Relaxed point defects in SrPu2O4 (Pnma)

Each is one defect in a periodic cell, named by the atoms that it adds and removes. Nearby atoms may have rearranged, and its site needn't be the most stable one. Unless it was free, the lattice is the bulk crystal's, which may come from another functional.

One Sr vacancy (O48Pu24Sr11, net moment 0.4 μB), relaxed in r2SCAN:
83
Lattice="10.044 0 0 10.044 10.6458 0 20.088 0 12.2346" pbc="T T T"
O 6.415 4.457 0.135
O 16.475 7.963 0.132
O 6.361 0.882 0.152
O 9.386 0.897 0.919
O 9.414 4.457 1.052
O 9.418 7.965 1.05
Pu 10.952 2.656 1.33
Pu 10.995 6.214 1.342
Pu 20.992 9.775 1.328
Pu 4.271 0.888 1.387
Pu 14.346 4.431 1.409
Pu 14.345 7.987 1.399
Sr 7.584 2.648 1.796
Sr 17.617 6.208 1.783
Sr 17.639 9.774 1.804
O 12.283 0.882 2.388
O 12.301 4.409 2.379
O 12.3 8.02 2.365
O 15.123 6.197 2.612
O 15.106 2.644 2.651
O 15.037 9.773 2.654
O 10.021 2.607 3.488
O 20.215 6.21 3.51
O 19.997 9.811 3.454
O 17.35 4.413 3.749
O 17.342 7.997 3.733
O 7.272 0.866 3.77
Sr 12.61 2.643 4.33
Sr 22.679 6.209 4.316
Sr 22.675 9.777 4.315
Pu 19.412 4.436 4.686
Pu 19.403 7.985 4.681
Pu 9.259 0.882 4.81
Pu 15.999 2.674 4.779
Pu 16.027 6.197 4.783
Pu 26.045 9.731 4.781
O 14.426 4.462 5.074
O 24.475 7.942 5.066
O 14.454 0.878 5.175
O 11.386 0.907 5.965
O 21.492 4.442 5.977
O 21.49 7.991 5.953
O 18.752 2.81 6.137
O 28.773 9.6 6.122
O 18.717 6.212 6.15
O 15.622 2.801 7.114
O 25.761 6.198 7.126
O 25.677 9.606 7.102
Pu 24.156 4.468 7.443
Pu 24.17 7.946 7.431
Pu 20.814 2.653 7.494
Pu 20.765 6.215 7.499
Pu 30.865 9.778 7.48
Pu 14.367 0.883 7.552
Sr 17.523 4.271 7.923
Sr 27.564 8.141 7.937
O 22.877 2.664 8.394
O 32.933 9.755 8.381
O 22.802 6.222 8.504
O 20.015 4.403 8.704
O 30.105 8.015 8.708
O 20.412 0.886 8.836
O 25.123 7.987 9.614
O 25.053 4.434 9.651
O 24.931 0.888 9.782
O 27.861 6.233 9.891
O 27.877 2.779 10.078
O 27.887 9.657 10.075
Sr 22.479 0.892 10.398
Sr 22.548 4.442 10.438
Sr 32.584 7.985 10.416
Pu 19.109 0.895 10.749
Pu 25.829 6.216 10.845
Pu 25.786 2.67 10.885
Pu 29.212 4.467 10.901
Pu 29.22 7.966 10.905
Pu 35.841 9.752 10.882
O 30.755 2.721 11.21
O 30.824 6.215 11.216
O 30.759 9.719 11.211
O 23.663 2.665 12.134
O 33.761 6.197 12.096
O 33.721 9.735 12.114
